Relaxed structures: Ta(110) on ThO2(111) (fluorite structure)

The metal film is strained to fit the substrate, and the learned potential PET-MAD placed it. DFT then relaxed the substrate's upper half and the film's two nearest planes, with the rest of the film rigid.

The substrate's slab alone (42 O and 21 Th atoms), relaxed in r2SCAN+rVV10:
63
Lattice="5.9258 3.4213 0 -3.9505 13.685 0 0 0 28.2081" pbc="T T F"
O -0.001 2.281 5.5
O 3.949 2.281 5.5
O 1.974 5.703 5.5
O -0.001 9.124 5.5
O 3.949 9.124 5.5
O -1.977 12.545 5.5
O 1.974 12.545 5.5
Th 1.973 1.142 6.263
Th -0.002 4.563 6.263
Th 3.948 4.563 6.263
Th -1.977 7.984 6.263
Th 1.973 7.984 6.263
Th -0.002 11.405 6.263
Th 1.973 14.827 6.263
O 1.974 3.421 7.082
O 5.925 3.421 7.082
O -0.001 6.842 7.082
O 3.949 6.842 7.082
O -1.977 10.264 7.082
O 1.974 10.264 7.082
O -0.001 13.685 7.082
O 1.975 1.14 8.637
O 0 4.561 8.637
O 3.95 4.561 8.637
O -1.975 7.982 8.637
O 1.975 7.982 8.637
O 0 11.404 8.637
O 1.975 14.825 8.637
Th 0 0 9.46
Th 1.975 3.421 9.46
Th 0 6.843 9.46
Th 3.95 6.843 9.46
Th -1.975 10.264 9.46
Th 1.975 10.264 9.46
Th 0 13.685 9.46
O 0 2.28 10.284
O 3.951 2.281 10.284
O 1.976 5.702 10.284
O 0 9.123 10.284
O 3.951 9.123 10.284
O -1.975 12.544 10.284
O 1.976 12.544 10.284
O 0.001 0.001 11.839
O 1.976 3.422 11.839
O 0.001 6.843 11.839
O 3.951 6.843 11.839
O -1.974 10.264 11.839
O 1.976 10.264 11.839
O 0.001 13.686 11.839
Th 0 2.282 12.657
Th 3.951 2.282 12.657
Th 1.975 5.703 12.657
Th 0 9.124 12.657
Th 3.951 9.124 12.657
Th -1.975 12.545 12.657
Th 1.976 12.545 12.657
O 1.976 1.141 13.42
O 0.001 4.563 13.42
O 3.952 4.563 13.42
O -1.974 7.984 13.42
O 1.976 7.984 13.42
O 0.001 11.405 13.42
O 1.976 14.826 13.42

The strained film alone (48 Ta atoms), relaxed in r2SCAN+rVV10:
48
Lattice="5.9258 3.4213 0 -3.9505 13.685 0 0 0 28.2081" pbc="T T F"
Ta 0.507 0.957 15.885
Ta 3.47 2.668 15.885
Ta 0.836 3.809 15.885
Ta 3.799 5.519 15.885
Ta 1.165 6.66 15.885
Ta -1.468 7.8 15.885
Ta 4.128 8.37 15.885
Ta 1.495 9.511 15.885
Ta -1.139 10.651 15.885
Ta 1.824 12.362 15.885
Ta -0.81 13.502 15.885
Ta 2.153 15.213 15.885
Ta 1.988 1.811 18.066
Ta -0.646 2.952 18.066
Ta 4.951 3.522 18.066
Ta 2.317 4.662 18.066
Ta -0.316 5.803 18.066
Ta 2.647 7.513 18.066
Ta 0.013 8.654 18.066
Ta -2.621 9.794 18.066
Ta 2.976 10.364 18.066
Ta 0.342 11.505 18.066
Ta -2.292 12.645 18.066
Ta 0.671 14.356 18.066
Ta 0.507 0.955 20.341
Ta 3.47 2.665 20.341
Ta 0.836 3.806 20.341
Ta 3.799 5.516 20.341
Ta 1.165 6.657 20.341
Ta -1.468 7.797 20.341
Ta 4.128 8.367 20.341
Ta 1.495 9.508 20.341
Ta -1.139 10.648 20.341
Ta 1.824 12.359 20.341
Ta -0.81 13.499 20.341
Ta 2.153 15.21 20.341
Ta 1.988 1.81 22.671
Ta -0.645 2.95 22.671
Ta 4.951 3.521 22.671
Ta 2.318 4.661 22.671
Ta -0.316 5.801 22.671
Ta 2.647 7.512 22.671
Ta 0.013 8.652 22.671
Ta -2.621 9.793 22.671
Ta 2.976 10.363 22.671
Ta 0.342 11.503 22.671
Ta -2.291 12.644 22.671
Ta 0.672 14.355 22.671
